Relaxed point defects in Hf9C6Sb2 (C2/m)

Each is one defect in a periodic cell, named by the atoms that it adds and removes. Nearby atoms may have rearranged, and its site needn't be the most stable one. Unless it was free, the lattice is the bulk crystal's, which may come from another functional.

One interstitial He atom (C18HeHf27Sb6, net moment 4 μB), relaxed in r2SCAN with the lattice free:
52
Lattice="-1.8556 0 9.7223 8.5971 4.9631 -0.0405 0 9.9261 0" pbc="T T T"
Hf 2.881 8.275 0.001
C 0.973 1.674 1.336
C 3.811 3.312 1.313
C 0.973 4.95 1.336
C 6.699 4.954 1.336
C 6.698 11.596 1.336
C 3.83 6.619 1.383
C 0.949 8.275 1.372
C 6.695 8.275 1.371
C 3.83 9.931 1.383
Hf 4.792 4.943 2.483
Hf 1.902 6.61 2.507
Hf 7.671 6.607 2.479
Hf 1.902 9.94 2.507
Hf 7.671 9.943 2.479
Hf 4.792 11.607 2.483
Hf 7.65 13.238 2.459
Hf 1.925 3.312 2.562
Hf 4.789 8.275 2.562
Sb 5.875 6.413 4.79
Sb 2.662 8.275 4.806
Sb 5.875 10.137 4.79
He 7.67 13.238 4.809
Sb 0.868 1.45 4.869
Sb 4.081 3.312 4.853
Sb 0.868 5.174 4.869
Hf 1.954 3.312 7.097
Hf 4.818 8.275 7.097
Hf -0.927 1.644 7.18
Hf -0.927 4.98 7.18
Hf 4.841 4.977 7.152
Hf 1.951 6.644 7.176
Hf -0.907 8.275 7.2
Hf 1.951 9.906 7.176
Hf 4.841 11.573 7.152
C 0.048 3.312 8.287
C 2.914 4.968 8.276
C 0.045 6.633 8.323
C 5.771 6.637 8.323
C 2.932 8.275 8.346
C 0.045 9.917 8.323
C 5.771 9.913 8.323
C 2.914 11.582 8.276
C 5.795 13.238 8.287
Hf 1.015 1.667 9.696
Hf 3.863 3.312 9.658
Hf 1.015 4.957 9.696
Hf 6.742 4.977 9.67
Hf 3.873 6.63 9.685
Hf 6.742 8.275 9.67
Hf 3.873 9.92 9.685
Hf 6.742 11.573 9.67
